Relaxed structures from a DFT study of CH3N(CH)CH2 adsorbed on Mo(110)

They can include metastable forms and reference structures, such as a clean host or a free molecule. Learned potentials proposed many of the starting structures, and made any amorphous part.

A slab (C3H6Mo64N), relaxed in rev-vdW-DF2 with the first 32 atoms held:
74
Lattice="10.9074 0 0 -3.6358 10.2836 0 0 0 25" pbc="T T F"
Mo 0 0 6
Mo 2.727 0 6
Mo 5.454 0 6
Mo 8.181 0 6
Mo -0.909 2.571 6
Mo 1.818 2.571 6
Mo 4.545 2.571 6
Mo 7.272 2.571 6
Mo -1.818 5.142 6
Mo 0.909 5.142 6
Mo 3.636 5.142 6
Mo 6.363 5.142 6
Mo -2.727 7.713 6
Mo 0 7.713 6
Mo 2.727 7.713 6
Mo 5.454 7.713 6
Mo 0.909 1.285 8.226
Mo 3.636 1.285 8.226
Mo 6.363 1.285 8.226
Mo 9.089 1.285 8.226
Mo 0 3.856 8.226
Mo 2.727 3.856 8.226
Mo 5.454 3.856 8.226
Mo 8.181 3.856 8.226
Mo -0.909 6.427 8.226
Mo 1.818 6.427 8.226
Mo 4.545 6.427 8.226
Mo 7.272 6.427 8.226
Mo -1.818 8.998 8.226
Mo 0.909 8.998 8.226
Mo 3.636 8.998 8.226
Mo 6.363 8.998 8.226
Mo 7.264 2.541 10.428
Mo 5.449 7.716 10.446
Mo 10.906 0.001 10.459
Mo 1.815 2.571 10.453
Mo 4.551 2.57 10.461
Mo 9.985 2.565 10.477
Mo -1.814 5.132 10.472
Mo 0.899 5.148 10.47
Mo 3.643 5.144 10.453
Mo 6.374 5.122 10.473
Mo -2.716 7.707 10.468
Mo 0.009 7.714 10.454
Mo 2.73 7.711 10.471
Mo -0.912 10.282 10.465
Mo 1.812 10.274 10.471
Mo 4.543 10.282 10.461
Mo 0.923 1.294 12.618
Mo 3.644 1.286 12.604
Mo 6.394 1.301 12.595
Mo 9.091 1.301 12.61
Mo 0.104 3.812 12.635
Mo 2.773 3.835 12.597
Mo 5.459 3.856 12.598
Mo 1.847 6.418 12.601
Mo 4.533 6.421 12.613
Mo 7.189 6.501 12.594
Mo -1.818 9.025 12.594
Mo 0.9 9.008 12.601
Mo 3.636 8.994 12.599
Mo 6.36 9.018 12.606
Mo 8.2 3.871 12.699
Mo -0.919 6.425 12.707
C 8.47 5.392 14.151
C -0.04 5.274 14.502
H 7.567 5.91 14.616
H -0.122 4.165 14.741
N -1.276 5.956 14.785
H 0.791 5.7 15.081
H -2.236 7.516 15.805
C -1.394 6.827 15.959
H -0.47 7.41 16.064
H -1.562 6.218 16.863

A slab (C3H6Mo64N), relaxed in rev-vdW-DF2 with the first 32 atoms held:
74
Lattice="10.9074 0 0 -3.6358 10.2836 0 0 0 25" pbc="T T F"
Mo 0 0 6
Mo 2.727 0 6
Mo 5.454 0 6
Mo 8.181 0 6
Mo -0.909 2.571 6
Mo 1.818 2.571 6
Mo 4.545 2.571 6
Mo 7.272 2.571 6
Mo -1.818 5.142 6
Mo 0.909 5.142 6
Mo 3.636 5.142 6
Mo 6.363 5.142 6
Mo -2.727 7.713 6
Mo 0 7.713 6
Mo 2.727 7.713 6
Mo 5.454 7.713 6
Mo 0.909 1.285 8.226
Mo 3.636 1.285 8.226
Mo 6.363 1.285 8.226
Mo 9.089 1.285 8.226
Mo 0 3.856 8.226
Mo 2.727 3.856 8.226
Mo 5.454 3.856 8.226
Mo 8.181 3.856 8.226
Mo -0.909 6.427 8.226
Mo 1.818 6.427 8.226
Mo 4.545 6.427 8.226
Mo 7.272 6.427 8.226
Mo -1.818 8.998 8.226
Mo 0.909 8.998 8.226
Mo 3.636 8.998 8.226
Mo 6.363 8.998 8.226
Mo 7.286 2.588 10.438
Mo 0.005 0.002 10.454
Mo 8.175 0.005 10.476
Mo -0.905 2.565 10.474
Mo 1.821 2.567 10.459
Mo 4.547 2.574 10.458
Mo -1.816 5.143 10.468
Mo 0.907 5.132 10.467
Mo 3.634 5.137 10.454
Mo 6.362 5.144 10.459
Mo -2.725 7.713 10.46
Mo -0.002 7.696 10.45
Mo 2.724 7.696 10.453
Mo 5.442 7.714 10.463
Mo -0.897 10.277 10.473
Mo 1.828 10.265 10.484
Mo 0.906 1.261 12.606
Mo 3.603 1.27 12.624
Mo 9.104 1.271 12.62
Mo 6.373 1.366 12.622
Mo -0.005 3.846 12.603
Mo 2.733 3.839 12.598
Mo 5.442 3.889 12.594
Mo 8.178 3.892 12.592
Mo -0.883 6.434 12.602
Mo 1.834 6.437 12.595
Mo 4.544 6.423 12.609
Mo 7.288 6.423 12.607
Mo -1.838 8.994 12.592
Mo 0.935 9.004 12.648
Mo 6.392 8.978 12.598
Mo 3.693 8.96 12.699
C 7.271 0.115 14.269
C 4.801 0.263 14.409
N 6.117 0.829 14.723
H 1.119 9.477 14.784
H 8.137 0.344 14.92
H 4.031 0.828 14.976
C 6.216 1.709 15.895
H 7.169 2.25 15.85
H 5.393 2.437 15.875
H 6.164 1.108 16.819

A slab (C3H6Mo64N), relaxed in rev-vdW-DF2 with the first 32 atoms held:
74
Lattice="10.9074 0 0 -3.6358 10.2836 0 0 0 25" pbc="T T F"
Mo 0 0 6
Mo 2.727 0 6
Mo 5.454 0 6
Mo 8.181 0 6
Mo -0.909 2.571 6
Mo 1.818 2.571 6
Mo 4.545 2.571 6
Mo 7.272 2.571 6
Mo -1.818 5.142 6
Mo 0.909 5.142 6
Mo 3.636 5.142 6
Mo 6.363 5.142 6
Mo -2.727 7.713 6
Mo 0 7.713 6
Mo 2.727 7.713 6
Mo 5.454 7.713 6
Mo 0.909 1.285 8.226
Mo 3.636 1.285 8.226
Mo 6.363 1.285 8.226
Mo 9.089 1.285 8.226
Mo 0 3.856 8.226
Mo 2.727 3.856 8.226
Mo 5.454 3.856 8.226
Mo 8.181 3.856 8.226
Mo -0.909 6.427 8.226
Mo 1.818 6.427 8.226
Mo 4.545 6.427 8.226
Mo 7.272 6.427 8.226
Mo -1.818 8.998 8.226
Mo 0.909 8.998 8.226
Mo 3.636 8.998 8.226
Mo 6.363 8.998 8.226
Mo 7.272 2.57 10.45
Mo 6.37 5.141 10.449
Mo 9.084 5.146 10.446
Mo 3.651 5.157 10.442
Mo 1.807 2.566 10.474
Mo 4.541 2.578 10.462
Mo 9.998 2.563 10.466
Mo 0.924 5.132 10.484
Mo -2.728 7.714 10.46
Mo 0.001 7.714 10.453
Mo 2.723 7.713 10.467
Mo 5.455 7.713 10.479
Mo -3.632 10.274 10.463
Mo -0.912 10.281 10.469
Mo 1.816 10.279 10.451
Mo 4.545 10.281 10.472
Mo 3.709 1.227 12.585
Mo 6.362 1.274 12.615
Mo 9.08 1.274 12.58
Mo 5.489 3.833 12.602
Mo 8.151 3.858 12.606
Mo -0.921 6.425 12.598
Mo 1.757 6.403 12.641
Mo 4.588 6.418 12.586
Mo 7.276 6.425 12.604
Mo -1.82 9.019 12.607
Mo 0.925 8.964 12.614
Mo 3.623 8.993 12.598
Mo 6.376 9.011 12.61
Mo 0.966 1.306 12.656
Mo 2.809 3.815 12.689
Mo -0.1 3.898 12.657
C 1.165 3.14 14.165
C 2.408 5.239 14.554
H 1.032 2.155 14.707
N 2.279 3.812 14.781
H 1.456 5.785 14.814
H 3.255 5.62 15.139
H 3.069 2.128 15.753
C 2.963 3.208 15.931
H 3.962 3.65 16.029
H 2.378 3.385 16.848

A slab (C3H6Mo64N), relaxed in rev-vdW-DF2 with the first 32 atoms held:
74
Lattice="10.9074 0 0 -3.6358 10.2836 0 0 0 25" pbc="T T F"
Mo 0 0 6
Mo 2.727 0 6
Mo 5.454 0 6
Mo 8.181 0 6
Mo -0.909 2.571 6
Mo 1.818 2.571 6
Mo 4.545 2.571 6
Mo 7.272 2.571 6
Mo -1.818 5.142 6
Mo 0.909 5.142 6
Mo 3.636 5.142 6
Mo 6.363 5.142 6
Mo -2.727 7.713 6
Mo 0 7.713 6
Mo 2.727 7.713 6
Mo 5.454 7.713 6
Mo 0.909 1.285 8.226
Mo 3.636 1.285 8.226
Mo 6.363 1.285 8.226
Mo 9.089 1.285 8.226
Mo 0 3.856 8.226
Mo 2.727 3.856 8.226
Mo 5.454 3.856 8.226
Mo 8.181 3.856 8.226
Mo -0.909 6.427 8.226
Mo 1.818 6.427 8.226
Mo 4.545 6.427 8.226
Mo 7.272 6.427 8.226
Mo -1.818 8.998 8.226
Mo 0.909 8.998 8.226
Mo 3.636 8.998 8.226
Mo 6.363 8.998 8.226
Mo 0.006 0.003 10.449
Mo 1.817 2.576 10.45
Mo -0.004 7.694 10.444
Mo 8.178 0.002 10.468
Mo -0.904 2.571 10.467
Mo 4.558 2.564 10.477
Mo 7.283 2.573 10.452
Mo 0.909 5.142 10.463
Mo 3.635 5.144 10.457
Mo 6.359 5.141 10.466
Mo 9.087 5.14 10.471
Mo -2.724 7.712 10.461
Mo 2.722 7.707 10.474
Mo 5.451 7.713 10.453
Mo -0.905 10.277 10.469
Mo 1.813 10.281 10.474
Mo 0.9 1.276 12.615
Mo 9.118 1.276 12.602
Mo 0.002 3.857 12.601
Mo 2.728 3.865 12.61
Mo 5.447 3.88 12.582
Mo 8.18 3.867 12.594
Mo -0.891 6.43 12.598
Mo 1.825 6.441 12.609
Mo 4.55 6.439 12.621
Mo 7.279 6.423 12.601
Mo -1.837 8.993 12.584
Mo 0.936 8.998 12.637
Mo 3.749 8.959 12.639
Mo 6.401 8.982 12.605
Mo 3.535 1.344 12.67
Mo 6.388 1.253 12.693
C 4.803 0.386 14.088
C 7.18 0.24 14.571
H 0.986 9.618 14.563
N 5.941 0.986 14.741
H 3.426 9.441 14.852
H 8.008 0.677 15.148
H 4.923 2.586 15.611
C 5.775 1.934 15.845
H 6.687 2.54 15.939
H 5.584 1.39 16.785
